Relaxed structures from a DFT study of interstitial O in amorphous Ga-Zn oxide (Ga:Zn = 2:1)

They can include metastable forms and reference structures, such as a clean host or a free molecule. Learned potentials proposed many of the starting structures, and made any amorphous part.

A periodic cell (Ga48O97Zn24), relaxed in r2SCAN:
169
Lattice="12.8389 0 0 0 12.8389 0 0 0 12.8389" pbc="T T T"
O 1.46 3.995 0.034
Zn 9.29 7.82 0.053
O 11.206 10.744 0.226
Ga 12.468 3.92 0.273
Zn 4.476 8.194 0.276
O 11.861 2.148 0.4
O 0.725 12.501 0.481
O 4.729 6.286 0.568
O 5.244 12.254 0.551
O 5.892 9.52 0.682
O 6.913 4.593 0.76
Ga 10.086 1.417 0.878
Zn 3.38 11.301 0.922
O 9.221 12.534 0.944
Zn 2.689 2.798 1.011
O 7.698 7.581 1.202
Ga 7.257 2.849 1.336
O 3.18 9.221 1.284
Ga 11.954 6.649 1.422
O 10.746 8.033 1.436
Ga 12.804 0.959 1.52
O 9.041 2.713 1.694
O 11.692 4.828 1.731
Ga 1.419 8.813 1.727
Ga 11.285 9.784 1.783
Ga 7.381 5.947 1.964
Ga 7.026 9.05 2.129
O 1.291 2.005 2.209
O 3.92 3.804 2.169
Ga 4.361 5.61 2.201
O 0.758 7.088 2.191
O 11.193 0.782 2.446
O 0.183 10.093 2.393
O 7.417 10.87 2.394
Zn 5.792 11.944 2.497
Ga 8.975 11.802 2.647
Zn 10.148 4.046 2.657
O 8.977 5.607 2.809
O 3.85 11.524 2.83
O 6.41 2.398 2.937
O 5.969 5.84 3.126
Zn 3.949 9.523 3.11
O 10.21 10.529 3.057
O 3.288 6.479 3.367
Ga 1.532 6.035 3.55
O 5.672 8.885 3.48
Ga 4.776 2.998 3.615
O 8.732 0.392 3.842
O 2.17 9.228 3.76
Ga 1.741 2.537 3.885
O 8.228 8.364 3.926
Ga 10.447 1.271 4.089
O 3.444 1.735 4.055
O 1.233 4.33 4.15
Ga 0.941 10.609 4.068
O 5.689 0.042 4.178
Ga 9.181 6.789 4.195
Ga 7.086 1.213 4.308
O 10.166 3.048 4.311
Ga 3.604 12.684 4.318
O 10.83 7.569 4.443
O 1.65 12.281 4.397
Zn 10.44 9.546 4.732
Zn 5.093 6.038 4.854
Ga 6.785 8.828 4.95
O 4.862 4.086 5.084
O 0.914 6.864 5.077
O 12.365 10.253 5.201
Zn 2.421 8.09 5.321
O 11.372 0.444 5.39
O 0.826 2.218 5.421
Zn 8.762 3.599 5.516
O 8.793 5.644 5.639
Ga 12.035 6.849 5.601
Zn 0.425 0.346 5.716
O 7.233 2.389 5.687
Ga 0.435 3.927 5.993
O 6.42 7.295 6.009
O 6.77 10.325 5.995
O 11.729 5.082 6.094
O 3.809 6.945 6.075
O 3.915 12.125 6.13
O 9.795 10.433 6.27
Zn 10.673 12.017 6.525
Zn 5.671 3.288 6.622
O 1.82 9.381 6.566
Ga 0.044 9.579 6.825
Ga 5.376 11.18 6.864
Ga 7.901 6.582 6.96
O 11.917 7.974 7.092
O 1.668 4.647 7.186
O 8.832 8.128 7.246
Ga 3.159 5.739 7.27
Zn 5.088 7.953 7.298
Zn 8.266 10.077 7.292
O 9.437 3.391 7.377
O 1.168 0.043 7.467
Ga 2.993 0.048 7.569
Ga 10.636 4.725 7.598
O 4.633 9.715 7.674
O 12.584 3.099 7.764
O 4.31 4.439 7.868
O 3.739 1.653 7.967
Zn 2.742 9.694 8.121
Ga 10.419 7.908 8.165
O 5.932 12.371 8.157
O 6.438 2.997 8.444
O 7.472 5.567 8.386
O 12.829 10.474 8.377
O 10.941 12.281 8.387
Zn 2.832 3.22 8.48
O 12.178 4.27 8.593
O 2.3 6.68 8.611
Ga 8.258 2.909 8.708
O 10.124 6.143 8.697
Zn 5.456 1.357 8.83
Ga 0.891 5.471 8.982
O 4.949 6.958 8.963
O 2.853 11.587 9.014
Zn 5.745 4.87 9.097
O 7.829 10.559 9.119
Ga 0.947 12.005 9.17
O 8.36 1.173 9.424
Zn 0.125 2.097 9.412
O 10.406 9.184 9.506
Ga 10.046 0.453 9.609
Ga 11.364 10.813 9.556
Ga 6.565 11.775 9.809
O 11.111 1.92 9.856
O 1.723 3.998 9.88
O 12.656 6.661 9.924
Ga 8.526 5.878 10.004
Ga 3.356 7.413 10.046
O 7.832 7.802 9.98
O 2.61 9.117 9.974
O 1.253 0.796 10.1
O 8.889 3.978 10.133
Ga 8.686 9.412 10.262
Ga 6.121 7.426 10.351
O 5.715 0.641 10.614
Ga 3.511 10.617 10.57
O 0.004 11.238 10.673
O 10.132 11.788 10.709
O 5.342 10.696 10.772
O 6.569 5.636 10.862
Ga 10.228 3.025 11.014
Ga 11.383 6.037 11.098
O 4.727 8.07 11.249
Zn 7.668 1.091 11.407
O 2.413 6.488 11.363
O 9.644 6.498 11.445
O 4.253 4.096 11.505
O 11.487 4.225 11.542
Ga 2.503 4.646 11.479
Zn 0.857 7.657 11.561
O 7.581 11.865 11.616
Zn 1.911 0.408 11.838
O 9.41 1.727 11.999
O 2.716 11.414 11.988
O 8.842 9.572 12.087
Ga 5.022 0.99 12.333
Ga 5.58 5.021 12.322
Ga 6.198 10.938 12.45
Ga 9.486 11.334 12.358
O 12.449 6.483 12.529
Ga 0.154 10.916 12.468
O 3.316 1.446 12.666
O 6.516 1.968 12.779
O 0.739 9.162 12.788

A periodic cell (Ga48O97Zn24), relaxed in HSE06:
169
Lattice="12.8389 0 0 0 12.8389 0 0 0 12.8389" pbc="T T T"
O 1.45 3.995 0.031
Zn 9.291 7.821 0.057
O 11.209 10.731 0.229
Ga 12.462 3.919 0.273
Zn 4.487 8.196 0.276
O 11.854 2.153 0.404
O 0.701 12.502 0.465
O 4.734 6.288 0.578
O 5.243 12.252 0.552
O 5.901 9.524 0.682
O 6.906 4.596 0.766
Ga 10.082 1.417 0.877
Zn 3.39 11.298 0.921
O 9.235 12.526 0.94
Zn 2.686 2.796 1.001
O 7.701 7.585 1.214
Ga 7.252 2.854 1.336
O 3.178 9.223 1.284
Ga 11.966 6.649 1.416
O 10.762 8.029 1.432
Ga 12.799 0.961 1.51
O 9.035 2.715 1.681
O 11.692 4.834 1.725
Ga 1.421 8.813 1.721
Ga 11.295 9.778 1.785
Ga 7.374 5.951 1.966
Ga 7.026 9.054 2.135
O 1.289 1.996 2.208
O 3.921 3.798 2.168
Ga 4.361 5.601 2.201
O 0.766 7.086 2.183
O 11.194 0.788 2.438
O 0.189 10.083 2.397
O 7.423 10.873 2.389
Zn 5.795 11.943 2.505
Zn 10.137 4.052 2.648
Ga 8.981 11.799 2.641
O 8.965 5.611 2.815
O 3.855 11.532 2.837
O 6.411 2.401 2.935
O 10.212 10.524 3.047
O 5.963 5.848 3.122
Zn 3.945 9.534 3.107
O 3.284 6.455 3.367
Ga 1.529 6.031 3.544
O 5.673 8.904 3.481
Ga 4.774 2.989 3.608
O 8.738 0.392 3.829
O 2.177 9.225 3.771
Ga 1.735 2.538 3.877
O 8.212 8.36 3.925
Ga 10.453 1.268 4.08
O 3.436 1.736 4.05
O 1.23 4.328 4.143
Ga 0.948 10.599 4.069
O 5.693 0.062 4.175
Ga 9.172 6.796 4.193
Ga 7.097 1.218 4.299
O 10.168 3.041 4.296
Ga 3.602 12.688 4.321
O 1.655 12.267 4.404
O 10.815 7.571 4.458
Zn 10.454 9.565 4.737
Zn 5.081 6.029 4.85
Ga 6.779 8.834 4.95
O 4.877 4.073 5.073
O 0.895 6.858 5.06
O 12.379 10.239 5.201
Zn 2.401 8.076 5.329
O 11.372 0.437 5.379
O 0.823 2.228 5.412
Zn 8.786 3.602 5.519
O 8.785 5.655 5.636
Ga 12.025 6.848 5.6
Zn 0.429 0.354 5.711
O 7.255 2.387 5.676
Ga 0.447 3.935 5.99
O 6.421 7.304 6.009
O 6.764 10.327 5.994
O 11.736 5.082 6.102
O 3.804 6.936 6.079
O 3.924 12.144 6.136
O 9.785 10.46 6.26
Zn 10.65 12.048 6.544
Zn 5.694 3.28 6.606
O 1.805 9.347 6.591
Ga 0.039 9.573 6.828
Ga 5.378 11.187 6.863
Ga 7.903 6.593 6.954
O 11.905 7.976 7.088
O 1.677 4.652 7.183
Ga 3.165 5.739 7.282
Zn 5.083 7.949 7.295
O 8.828 8.135 7.257
Zn 8.265 10.086 7.287
O 9.446 3.405 7.387
O 1.174 0.044 7.465
Ga 2.993 0.054 7.575
Ga 10.652 4.729 7.61
O 4.632 9.717 7.646
O 12.603 3.118 7.78
O 4.322 4.441 7.862
O 3.74 1.643 8.003
Zn 2.756 9.699 8.117
Ga 10.415 7.912 8.164
O 5.939 12.362 8.166
O 6.452 2.996 8.431
O 7.48 5.588 8.386
O 12.802 10.501 8.355
O 10.915 12.294 8.403
Zn 2.85 3.231 8.484
O 12.199 4.266 8.581
O 2.308 6.673 8.62
Ga 8.267 2.911 8.71
O 10.127 6.148 8.69
Zn 5.472 1.353 8.837
Ga 0.903 5.468 8.993
O 4.947 6.963 8.962
O 2.848 11.583 9.011
Zn 5.764 4.868 9.081
O 7.825 10.552 9.126
Ga 0.946 11.991 9.162
O 8.355 1.183 9.431
Zn 0.089 2.052 9.393
O 10.399 9.194 9.496
Ga 10.03 0.458 9.631
Ga 11.353 10.822 9.554
Ga 6.561 11.763 9.816
O 11.084 1.931 9.855
O 1.747 4.015 9.884
O 12.657 6.649 9.927
Ga 8.535 5.885 9.998
O 7.829 7.796 9.999
O 2.627 9.117 9.969
O 1.225 0.774 10.097
O 8.887 3.986 10.132
Ga 3.361 7.415 10.05
Ga 6.12 7.408 10.348
Ga 8.684 9.405 10.26
O 5.718 0.635 10.624
Ga 3.504 10.621 10.571
O 0.004 11.208 10.662
O 10.139 11.797 10.723
O 5.331 10.701 10.778
O 6.556 5.625 10.859
Ga 10.215 3.032 11.02
Ga 11.387 6.034 11.101
O 4.736 8.06 11.248
Zn 7.663 1.081 11.42
O 2.418 6.493 11.364
O 9.651 6.501 11.436
Ga 2.501 4.654 11.488
O 4.24 4.09 11.554
O 11.473 4.226 11.551
Zn 0.856 7.654 11.561
O 7.578 11.853 11.616
Zn 1.908 0.401 11.832
O 9.409 1.729 11.999
O 2.716 11.413 11.988
O 8.856 9.57 12.078
Ga 5.02 0.987 12.335
Ga 5.575 5.026 12.327
Ga 9.494 11.323 12.361
O 12.449 6.482 12.526
Ga 0.146 10.911 12.459
Ga 6.192 10.941 12.451
O 3.315 1.437 12.661
O 6.512 1.957 12.792
O 0.741 9.165 12.789

A periodic cell (Ga48O97Zn24, charge -1, net moment 1 μB), relaxed in r2SCAN:
169
Lattice="12.8389 0 0 0 12.8389 0 0 0 12.8389" pbc="T T T"
O 1.424 4.045 0.031
Zn 9.223 7.879 0.112
O 11.226 10.78 0.183
Ga 12.433 3.987 0.258
Zn 4.432 8.208 0.27
O 11.853 2.196 0.366
O 0.708 12.53 0.382
O 5.225 12.25 0.514
O 4.758 6.33 0.62
O 5.851 9.536 0.68
O 6.891 4.582 0.755
Ga 10.097 1.416 0.862
Zn 2.786 2.873 0.881
Zn 3.358 11.312 0.875
O 9.236 12.533 0.936
O 7.618 7.604 1.207
Ga 7.257 2.839 1.311
O 3.141 9.257 1.258
Ga 12.819 0.986 1.434
Ga 11.843 6.677 1.412
O 10.699 8.103 1.477
O 9.044 2.724 1.639
O 11.675 4.846 1.749
Ga 1.383 8.85 1.684
Ga 11.297 9.847 1.754
Ga 7.354 5.951 1.932
O 1.389 1.956 2.052
O 0.649 7.162 2.148
Ga 6.978 9.06 2.147
O 3.954 3.844 2.164
Ga 4.343 5.671 2.267
O 11.23 0.819 2.417
O 0.195 10.164 2.352
O 7.416 10.87 2.355
Zn 5.777 11.914 2.446
Zn 10.116 4.05 2.646
Ga 8.973 11.788 2.632
O 9.007 5.656 2.68
O 3.842 11.497 2.795
O 6.439 2.395 2.927
Zn 3.904 9.476 3.103
O 10.228 10.545 3.056
O 5.976 5.854 3.151
O 3.199 6.668 3.22
Ga 1.487 6.122 3.44
O 5.652 8.914 3.51
Ga 4.816 3.024 3.595
Ga 1.826 2.473 3.709
O 8.747 0.383 3.815
O 2.122 9.194 3.75
O 1.458 4.335 3.887
O 8.214 8.372 3.907
O 3.511 1.715 4.005
O 5.706 0.001 4.133
Ga 10.46 1.274 4.064
Ga 9.109 6.753 4.146
Ga 0.942 10.608 4.058
Ga 7.093 1.176 4.286
O 10.078 3.032 4.279
Ga 3.639 12.658 4.28
O 1.675 12.28 4.372
O 10.758 7.473 4.551
Zn 10.436 9.478 4.707
Zn 5.415 5.98 5.004
Ga 6.79 8.816 4.976
O 4.904 4.082 5.087
O 0.849 6.723 5.084
O 0.808 2.264 5.202
O 12.354 10.244 5.171
Zn 2.394 7.983 5.289
O 11.395 0.47 5.373
O 8.401 5.559 5.406
Zn 8.693 3.575 5.519
Zn 0.457 0.407 5.649
Ga 0.717 4.06 5.615
O 7.198 2.312 5.696
Ga 11.933 6.715 5.743
O 11.912 4.821 5.872
O 3.848 6.872 6.029
O 6.804 10.341 5.977
O 6.5 7.316 6.085
O 3.947 12.117 6.097
O 9.755 10.446 6.178
O 1.833 9.338 6.499
Zn 10.698 11.985 6.455
Zn 5.639 3.209 6.629
Ga 0.063 9.569 6.794
Ga 5.41 11.175 6.836
O 1.828 4.371 7.027
Ga 8.177 6.505 7.002
O 11.994 7.985 7.141
Ga 3.158 5.655 7.197
O 9.501 3.269 7.339
O 10.219 6.084 7.277
Zn 5.092 7.945 7.276
Zn 8.296 10.074 7.295
O 1.232 0.178 7.391
Ga 3.051 0.081 7.523
Ga 10.933 4.392 7.462
O 8.8 8.175 7.458
O 4.637 9.721 7.636
O 3.841 1.671 7.904
O 4.354 4.435 7.881
Zn 2.74 9.794 8.028
O 5.952 12.36 8.14
Ga 10.468 7.806 8.228
O 0.007 10.609 8.264
O 10.904 12.305 8.325
O 6.49 3.018 8.421
Zn 2.852 3.195 8.424
O 7.571 5.594 8.458
O 2.241 6.557 8.531
O 12.343 4.173 8.586
Ga 8.304 2.936 8.705
Zn 5.548 1.36 8.801
Zn 5.817 4.928 9.003
Ga 0.802 5.457 9.043
O 4.908 6.986 8.958
O 2.826 11.661 8.984
O 7.831 10.544 9.125
Ga 0.908 12.173 9.086
O 8.36 1.185 9.413
O 10.128 6.416 9.526
O 10.446 9.231 9.497
Ga 11.378 10.852 9.491
Ga 10.06 0.489 9.568
Zn 0.109 2.53 9.628
O 11.083 2.002 9.761
Ga 6.571 11.757 9.796
O 1.759 3.984 9.883
O 2.582 9.135 9.851
O 1.148 0.968 10.04
O 12.705 6.716 9.998
Ga 3.277 7.421 9.962
O 8.818 3.956 10.205
Ga 8.404 5.864 10.22
O 7.774 7.803 10.221
Ga 8.716 9.389 10.24
Ga 6.032 7.469 10.383
Ga 3.479 10.613 10.516
O 5.728 0.637 10.584
O 0.026 11.307 10.591
O 5.317 10.699 10.745
O 10.162 11.843 10.684
O 6.447 5.632 10.87
Ga 10.211 3.032 11.012
Ga 11.272 6.063 11.057
O 4.61 8.109 11.234
O 2.397 6.506 11.328
Zn 7.682 1.089 11.379
O 11.509 4.228 11.475
Ga 2.477 4.682 11.489
Zn 0.788 7.641 11.558
O 7.574 11.862 11.604
Zn 1.887 0.439 11.732
O 4.158 4.021 11.756
O 9.504 6.32 11.807
O 2.685 11.425 11.929
O 9.444 1.686 11.97
O 8.875 9.601 12.074
Ga 5.024 0.981 12.291
Ga 9.501 11.362 12.319
Ga 5.522 5.025 12.374
Ga 0.161 10.94 12.381
Ga 6.185 10.928 12.424
O 12.337 6.491 12.523
O 3.311 1.414 12.608
O 0.72 9.18 12.734
O 6.523 1.946 12.76

A periodic cell (Ga48O97Zn24, charge -1, net moment 1 μB), relaxed in HSE06:
169
Lattice="12.8389 0 0 0 12.8389 0 0 0 12.8389" pbc="T T T"
O 1.42 4.04 0.025
Zn 9.226 7.868 0.118
O 11.232 10.769 0.189
Ga 12.428 4.009 0.252
Zn 4.445 8.21 0.267
O 11.845 2.218 0.375
O 0.683 12.538 0.361
O 5.223 12.252 0.514
O 4.753 6.327 0.621
O 5.857 9.544 0.679
O 6.881 4.588 0.767
Ga 10.092 1.425 0.861
Zn 2.773 2.861 0.883
Zn 3.37 11.306 0.874
O 9.25 12.53 0.928
O 7.623 7.613 1.23
Ga 7.251 2.845 1.312
O 3.143 9.257 1.26
Ga 12.811 0.996 1.418
Ga 11.857 6.679 1.415
O 10.72 8.101 1.475
O 9.035 2.725 1.637
Ga 1.388 8.851 1.679
O 11.677 4.855 1.752
Ga 11.307 9.843 1.758
Ga 7.353 5.957 1.941
O 1.388 1.937 2.055
O 0.666 7.161 2.143
Ga 6.977 9.072 2.15
O 3.95 3.835 2.166
Ga 4.349 5.657 2.26
O 11.229 0.825 2.404
O 0.205 10.155 2.357
O 7.422 10.877 2.35
Zn 5.781 11.921 2.454
Zn 10.11 4.056 2.639
Ga 8.98 11.79 2.622
O 8.993 5.657 2.703
O 3.85 11.506 2.803
O 6.433 2.395 2.922
O 10.228 10.544 3.046
O 5.971 5.858 3.146
Zn 3.909 9.492 3.1
O 3.21 6.638 3.227
Ga 1.498 6.111 3.428
O 5.661 8.93 3.513
Ga 4.81 3.014 3.593
Ga 1.815 2.473 3.706
O 8.751 0.386 3.801
O 2.138 9.195 3.762
O 1.434 4.33 3.874
O 8.218 8.372 3.925
O 3.497 1.716 4.006
O 5.708 0.023 4.131
Ga 10.467 1.273 4.053
Ga 0.95 10.598 4.06
Ga 9.108 6.758 4.163
Ga 7.103 1.185 4.277
O 10.095 3.028 4.27
Ga 3.637 12.662 4.285
O 1.681 12.265 4.381
O 10.755 7.474 4.564
Zn 10.437 9.499 4.714
Zn 5.379 5.985 4.991
Ga 6.793 8.816 4.979
O 4.917 4.072 5.077
O 0.858 6.717 5.064
O 0.785 2.27 5.187
O 12.369 10.219 5.165
Zn 2.387 7.98 5.297
O 11.393 0.454 5.356
O 8.423 5.566 5.428
Zn 8.723 3.576 5.523
Zn 0.458 0.412 5.645
Ga 0.71 4.062 5.609
O 7.22 2.317 5.681
Ga 11.961 6.73 5.718
O 11.918 4.849 5.899
O 3.835 6.862 6.042
O 6.801 10.342 5.977
O 6.489 7.316 6.076
O 3.955 12.13 6.102
O 9.766 10.466 6.193
O 1.815 9.305 6.528
Zn 10.674 12.023 6.487
Zn 5.665 3.215 6.617
Ga 0.053 9.566 6.798
Ga 5.413 11.179 6.836
O 1.859 4.343 6.988
Ga 8.151 6.509 7.008
O 11.98 7.978 7.129
Ga 3.153 5.643 7.208
O 9.521 3.26 7.348
O 10.188 6.055 7.347
Zn 5.083 7.933 7.276
Zn 8.295 10.08 7.291
O 1.238 0.173 7.386
O 8.802 8.175 7.42
Ga 3.051 0.08 7.529
Ga 10.948 4.385 7.481
O 4.635 9.719 7.604
O 3.837 1.654 7.939
O 4.362 4.435 7.884
Zn 2.752 9.797 8.024
O 5.955 12.351 8.147
Ga 10.455 7.834 8.209
O 12.815 10.629 8.245
O 10.895 12.328 8.349
O 6.505 3.011 8.409
Zn 2.855 3.2 8.409
O 7.551 5.619 8.47
O 2.229 6.533 8.54
O 12.371 4.168 8.578
Ga 8.316 2.933 8.706
Zn 5.556 1.356 8.807
Zn 5.822 4.91 9.016
O 4.894 6.986 8.96
O 2.815 11.653 8.98
Ga 0.797 5.458 9.087
O 7.826 10.542 9.13
Ga 0.9 12.167 9.076
O 8.369 1.195 9.425
O 10.132 6.419 9.463
O 10.428 9.248 9.479
Ga 11.366 10.862 9.491
Ga 10.063 0.505 9.598
Zn 0.107 2.523 9.637
O 11.079 2.016 9.778
O 2.597 9.131 9.846
Ga 6.565 11.748 9.802
O 1.762 3.979 9.889
O 1.131 0.949 10.036
O 12.685 6.715 10.017
Ga 3.276 7.417 9.965
O 8.824 3.971 10.19
Ga 8.418 5.885 10.218
O 7.763 7.812 10.21
Ga 8.708 9.39 10.244
Ga 6.029 7.453 10.373
Ga 3.468 10.614 10.515
O 5.735 0.633 10.592
O 0.025 11.281 10.579
O 5.302 10.706 10.749
O 10.17 11.854 10.7
O 6.448 5.634 10.875
Ga 10.199 3.048 11.017
Ga 11.248 6.073 11.068
O 4.615 8.095 11.232
O 2.389 6.495 11.315
Zn 7.682 1.079 11.39
O 11.498 4.238 11.476
Ga 2.482 4.674 11.492
Zn 0.781 7.626 11.574
O 7.568 11.849 11.602
Zn 1.888 0.431 11.726
O 4.165 4.034 11.754
O 9.507 6.335 11.787
O 2.683 11.42 11.931
O 9.441 1.701 11.974
O 8.891 9.598 12.069
Ga 5.025 0.983 12.291
Ga 9.512 11.351 12.323
Ga 5.525 5.033 12.375
Ga 0.154 10.937 12.373
Ga 6.175 10.935 12.422
O 12.341 6.465 12.532
O 3.315 1.421 12.589
O 0.722 9.182 12.737
O 6.522 1.94 12.77

A periodic cell (Ga48O97Zn24, charge -2), relaxed in r2SCAN:
169
Lattice="12.8389 0 0 0 12.8389 0 0 0 12.8389" pbc="T T T"
O 1.419 4.052 0.041
Zn 9.192 7.847 0.098
Ga 12.42 4.051 0.242
O 11.232 10.788 0.174
Zn 4.428 8.21 0.271
O 11.854 2.237 0.378
O 0.693 12.55 0.364
O 5.229 12.247 0.514
O 4.738 6.334 0.634
O 5.835 9.548 0.692
O 6.857 4.575 0.77
Ga 10.109 1.421 0.856
Zn 2.816 2.891 0.854
Zn 3.364 11.308 0.872
O 9.248 12.533 0.93
O 7.586 7.611 1.214
Ga 7.257 2.84 1.311
O 3.132 9.26 1.261
Ga 12.827 1.02 1.422
Ga 11.808 6.681 1.423
O 10.687 8.118 1.451
O 9.044 2.725 1.621
Ga 1.375 8.849 1.706
Ga 11.296 9.849 1.742
O 11.666 4.85 1.777
Ga 7.334 5.953 1.924
O 1.429 1.941 2.036
O 3.951 3.851 2.186
O 0.617 7.171 2.152
Ga 6.969 9.063 2.16
Ga 4.317 5.687 2.29
O 7.419 10.873 2.347
O 11.241 0.833 2.415
O 0.188 10.175 2.359
Zn 5.776 11.908 2.448
Zn 10.102 4.051 2.643
Ga 8.978 11.787 2.623
O 8.983 5.651 2.676
O 3.84 11.501 2.797
O 6.447 2.394 2.932
O 10.232 10.547 3.049
Zn 3.884 9.477 3.111
O 5.956 5.881 3.151
O 3.148 6.686 3.205
Ga 1.438 6.124 3.452
O 5.637 8.949 3.522
Ga 4.829 3.032 3.604
Ga 1.848 2.482 3.688
O 8.751 0.38 3.807
O 2.104 9.186 3.752
O 1.471 4.333 3.885
O 8.187 8.375 3.903
O 3.528 1.718 4.011
Ga 10.461 1.278 4.064
Ga 9.073 6.745 4.146
Ga 0.931 10.603 4.072
O 5.714 12.835 4.133
Ga 7.101 1.173 4.289
O 10.04 3.025 4.272
Ga 3.642 12.661 4.284
O 1.683 12.266 4.383
O 10.743 7.468 4.467
Zn 10.433 9.453 4.688
Zn 5.522 5.963 5.037
Ga 6.778 8.841 4.984
O 4.939 4.085 5.096
O 0.787 6.728 5.083
O 0.831 2.24 5.175
O 12.342 10.255 5.191
Zn 2.365 7.945 5.292
O 11.393 0.465 5.372
O 8.239 5.553 5.355
Zn 8.686 3.594 5.532
Zn 0.458 0.404 5.643
Ga 0.733 4.032 5.619
O 7.208 2.296 5.707
Ga 11.828 6.673 5.749
O 11.934 4.754 5.846
O 3.854 6.864 6.024
O 6.81 10.359 5.991
O 6.499 7.359 6.106
O 9.717 10.443 6.127
O 3.955 12.139 6.106
Zn 10.713 11.945 6.431
O 1.835 9.333 6.487
Zn 5.657 3.209 6.641
Ga 0.06 9.537 6.802
Ga 5.414 11.186 6.845
O 1.894 4.326 6.989
O 10.252 6.158 6.968
Ga 8.21 6.499 6.985
Ga 3.175 5.645 7.195
O 12.001 7.971 7.152
Zn 5.069 7.958 7.274
Zn 8.315 10.045 7.305
O 1.23 0.188 7.391
O 9.5 3.346 7.355
Ga 3.048 0.094 7.53
Ga 10.917 4.504 7.467
O 8.797 8.16 7.532
O 4.624 9.739 7.635
O 3.845 1.674 7.929
O 4.382 4.443 7.902
Zn 2.725 9.804 8.022
O 5.968 12.362 8.15
Ga 10.481 7.687 8.255
O 0.023 10.607 8.258
O 10.9 12.276 8.307
O 6.506 3.014 8.423
Zn 2.859 3.211 8.428
O 7.624 5.591 8.463
O 2.251 6.546 8.533
O 12.357 4.231 8.559
Ga 8.322 2.955 8.716
Zn 5.564 1.361 8.802
Zn 5.867 4.936 8.998
O 4.92 7.001 8.957
O 2.821 11.673 8.988
Ga 0.788 5.505 9.085
O 7.836 10.524 9.133
Ga 0.897 12.185 9.085
O 8.378 1.184 9.399
O 10.205 6.299 9.484
O 10.465 9.196 9.498
Ga 11.383 10.82 9.48
Ga 10.077 0.481 9.551
Zn 0.105 2.576 9.63
O 11.09 2.005 9.735
O 2.6 9.14 9.844
Ga 6.59 11.751 9.802
O 1.754 4 9.888
O 1.133 0.984 10.039
O 12.718 6.762 10.048
Ga 3.292 7.427 9.964
O 8.793 3.93 10.248
Ga 8.506 5.878 10.245
Ga 8.741 9.362 10.234
O 7.798 7.777 10.263
Ga 6.052 7.44 10.391
Ga 3.482 10.622 10.513
O 5.743 0.643 10.585
O 0.028 11.303 10.584
O 5.317 10.713 10.75
O 10.17 11.835 10.67
O 6.419 5.61 10.871
Ga 10.224 3.03 11.005
Ga 11.214 6.087 11.066
O 4.632 8.109 11.236
O 2.413 6.514 11.335
Zn 7.7 1.1 11.369
O 11.534 4.223 11.433
Ga 2.465 4.691 11.5
Zn 0.777 7.621 11.602
O 7.578 11.866 11.604
Zn 1.882 0.447 11.725
O 4.123 3.998 11.836
O 9.481 6.25 11.912
O 2.675 11.421 11.929
O 9.475 1.663 11.956
O 8.873 9.601 12.073
Ga 5.034 0.976 12.289
Ga 9.506 11.359 12.307
Ga 5.502 5.031 12.381
Ga 0.166 10.943 12.377
Ga 6.195 10.925 12.426
O 12.343 6.416 12.549
O 3.319 1.398 12.606
O 6.536 1.933 12.763
O 0.709 9.177 12.751
